Relaxed structures from a DFT study of WI adsorbed on Si-terminated tetragonal WSi2(112)

They can include metastable forms and reference structures, such as a clean host or a free molecule. Learned potentials proposed many of the starting structures, and made any amorphous part.

A slab (ISi60W25), relaxed in rev-vdW-DF2 with the first 48 atoms held:
86
Lattice="12.8777 0 0 -3.2607 9.6582 0 0 0 25" pbc="T T F"
Si 3.079 3.092 6
Si 9.518 3.092 6
Si -0.154 6.311 6
Si 6.285 6.311 6
Si 3.051 9.531 6
Si 9.49 9.531 6
Si 5.51 2.3 6.67
Si 11.949 2.3 6.67
Si 2.276 5.519 6.67
Si 8.715 5.519 6.67
Si -0.957 8.739 6.67
Si 5.482 8.739 6.67
W 1.479 1.485 7.322
W 7.918 1.485 7.322
W 4.685 4.705 7.322
W 11.124 4.705 7.322
W 1.451 7.924 7.322
W 7.89 7.924 7.322
Si 3.887 0.671 7.973
Si 10.326 0.671 7.973
Si 0.654 3.89 7.973
Si 7.093 3.89 7.973
Si 3.86 7.109 7.973
Si 10.299 7.109 7.973
Si 3.085 3.098 8.643
Si 9.524 3.098 8.643
Si -0.148 6.317 8.643
Si 6.29 6.317 8.643
Si 3.057 9.537 8.643
Si 9.496 9.537 8.643
W 5.493 2.283 9.294
W 11.932 2.283 9.294
W 2.26 5.503 9.294
W 8.699 5.503 9.294
W -0.973 8.722 9.294
W 5.465 8.722 9.294
Si 1.462 1.468 9.946
Si 7.901 1.468 9.946
Si 4.668 4.688 9.946
Si 11.107 4.688 9.946
Si 1.435 7.907 9.946
Si 7.874 7.907 9.946
Si 3.893 0.676 10.616
Si 10.332 0.676 10.616
Si 0.66 3.896 10.616
Si 7.099 3.896 10.616
Si 3.866 7.115 10.616
Si 10.304 7.115 10.616
W -0.157 6.309 11.246
W 3.073 3.106 11.282
W 9.512 3.089 11.272
W 6.292 6.302 11.267
W 3.046 9.526 11.313
W 9.496 9.533 11.289
Si 5.486 2.296 11.886
Si 11.944 2.296 11.879
Si 2.276 5.507 11.891
Si 8.708 5.518 11.878
Si -0.967 8.735 11.89
Si 5.471 8.719 11.885
Si 1.429 7.901 12.555
Si 7.906 1.472 12.717
Si 11.095 4.669 12.746
Si 1.47 1.459 12.779
Si 4.66 4.692 12.779
Si 7.865 7.897 12.801
W 3.908 0.683 13.189
W 10.342 0.706 13.18
W 0.672 3.924 13.186
W 7.122 3.92 13.182
W 3.879 7.128 13.188
W 10.333 7.128 13.186
Si 3.087 3.074 13.897
Si 9.507 3.059 13.888
Si -0.179 6.284 13.88
Si 6.273 6.299 13.886
Si 9.482 9.523 13.899
Si 3.011 9.474 14.073
Si 5.649 2.275 14.369
Si 12.016 2.348 14.387
Si 8.883 5.469 14.385
Si 2.231 5.618 14.429
Si -0.851 8.691 14.43
Si 5.535 8.786 14.375
W 1.412 7.882 15.124
I 1.363 7.825 17.739

A slab (ISi60W25), relaxed in rev-vdW-DF2 with the first 48 atoms held:
86
Lattice="12.8777 0 0 -3.2607 9.6582 0 0 0 25" pbc="T T F"
Si 3.079 3.092 6
Si 9.518 3.092 6
Si -0.154 6.311 6
Si 6.285 6.311 6
Si 3.051 9.531 6
Si 9.49 9.531 6
Si 5.51 2.3 6.67
Si 11.949 2.3 6.67
Si 2.276 5.519 6.67
Si 8.715 5.519 6.67
Si -0.957 8.739 6.67
Si 5.482 8.739 6.67
W 1.479 1.485 7.322
W 7.918 1.485 7.322
W 4.685 4.705 7.322
W 11.124 4.705 7.322
W 1.451 7.924 7.322
W 7.89 7.924 7.322
Si 3.887 0.671 7.973
Si 10.326 0.671 7.973
Si 0.654 3.89 7.973
Si 7.093 3.89 7.973
Si 3.86 7.109 7.973
Si 10.299 7.109 7.973
Si 3.085 3.098 8.643
Si 9.524 3.098 8.643
Si -0.148 6.317 8.643
Si 6.29 6.317 8.643
Si 3.057 9.537 8.643
Si 9.496 9.537 8.643
W 5.493 2.283 9.294
W 11.932 2.283 9.294
W 2.26 5.503 9.294
W 8.699 5.503 9.294
W -0.973 8.722 9.294
W 5.465 8.722 9.294
Si 1.462 1.468 9.946
Si 7.901 1.468 9.946
Si 4.668 4.688 9.946
Si 11.107 4.688 9.946
Si 1.435 7.907 9.946
Si 7.874 7.907 9.946
Si 3.893 0.676 10.616
Si 10.332 0.676 10.616
Si 0.66 3.896 10.616
Si 7.099 3.896 10.616
Si 3.866 7.115 10.616
Si 10.304 7.115 10.616
W 3.049 9.527 11.246
W 3.085 3.094 11.29
W 9.512 3.087 11.312
W -0.159 6.309 11.273
W 6.279 6.325 11.281
W 9.497 9.522 11.267
Si 5.5 2.295 11.889
Si 11.936 2.281 11.885
Si 2.271 5.515 11.879
Si 8.693 5.515 11.886
Si -0.966 8.739 11.877
Si 5.482 8.726 11.892
Si 7.897 1.461 12.556
Si 11.113 4.691 12.718
Si 1.425 7.887 12.744
Si 1.455 1.457 12.8
Si 4.678 4.678 12.775
Si 7.865 7.91 12.78
W 3.923 0.692 13.188
W 10.345 0.69 13.189
W 0.671 3.925 13.181
W 7.114 3.905 13.19
W 3.879 7.143 13.187
W 10.328 7.139 13.182
Si 3.072 3.08 13.9
Si -0.163 6.274 13.89
Si 6.294 6.293 13.897
Si 3.029 9.501 13.881
Si 9.479 9.514 13.886
Si 9.481 3.035 14.071
Si 5.621 2.251 14.427
Si 12.02 2.33 14.374
Si 2.371 5.542 14.385
Si 8.86 5.491 14.369
Si -0.769 8.674 14.382
Si 5.439 8.836 14.433
W 7.879 1.442 15.126
I 7.812 1.395 17.74

A slab (ISi60W25), relaxed in rev-vdW-DF2 with the first 48 atoms held:
86
Lattice="12.8777 0 0 -3.2607 9.6582 0 0 0 25" pbc="T T F"
Si 3.079 3.092 6
Si 9.518 3.092 6
Si -0.154 6.311 6
Si 6.285 6.311 6
Si 3.051 9.531 6
Si 9.49 9.531 6
Si 5.51 2.3 6.67
Si 11.949 2.3 6.67
Si 2.276 5.519 6.67
Si 8.715 5.519 6.67
Si -0.957 8.739 6.67
Si 5.482 8.739 6.67
W 1.479 1.485 7.322
W 7.918 1.485 7.322
W 4.685 4.705 7.322
W 11.124 4.705 7.322
W 1.451 7.924 7.322
W 7.89 7.924 7.322
Si 3.887 0.671 7.973
Si 10.326 0.671 7.973
Si 0.654 3.89 7.973
Si 7.093 3.89 7.973
Si 3.86 7.109 7.973
Si 10.299 7.109 7.973
Si 3.085 3.098 8.643
Si 9.524 3.098 8.643
Si -0.148 6.317 8.643
Si 6.29 6.317 8.643
Si 3.057 9.537 8.643
Si 9.496 9.537 8.643
W 5.493 2.283 9.294
W 11.932 2.283 9.294
W 2.26 5.503 9.294
W 8.699 5.503 9.294
W -0.973 8.722 9.294
W 5.465 8.722 9.294
Si 1.462 1.468 9.946
Si 7.901 1.468 9.946
Si 4.668 4.688 9.946
Si 11.107 4.688 9.946
Si 1.435 7.907 9.946
Si 7.874 7.907 9.946
Si 3.893 0.676 10.616
Si 10.332 0.676 10.616
Si 0.66 3.896 10.616
Si 7.099 3.896 10.616
Si 3.866 7.115 10.616
Si 10.304 7.115 10.616
W 3.068 3.093 11.324
W 9.51 3.092 11.266
W -0.151 6.303 11.309
W 6.281 6.309 11.288
W 3.048 9.539 11.281
W 9.49 9.516 11.267
Si 5.494 2.309 11.893
Si 11.93 2.273 11.922
Si 2.28 5.54 11.907
Si 8.719 5.512 11.884
Si -0.943 8.72 11.891
Si 5.503 8.755 11.876
Si 1.445 1.442 12.71
Si 7.891 1.477 12.729
Si 11.091 4.691 12.714
Si 4.647 4.692 12.801
Si 1.4 7.883 12.824
Si 7.884 7.924 12.766
W 0.679 3.888 13.077
W 3.922 0.7 13.191
W 10.361 0.716 13.201
W 7.123 3.932 13.197
W 10.359 7.133 13.202
W 3.913 7.182 13.18
Si 9.466 3.094 13.872
Si 6.24 6.335 13.891
Si 3.023 9.541 13.885
Si 9.448 9.593 13.898
Si 3.035 3.096 14.034
Si -0.155 6.213 14.06
Si 5.587 2.333 14.403
Si 8.59 5.794 14.385
Si -1.051 8.949 14.392
Si 5.441 8.95 14.369
Si 11.755 2.846 14.608
Si 2.528 5.884 14.707
W 1.096 4.122 15.465
I 1.581 2.245 17.298
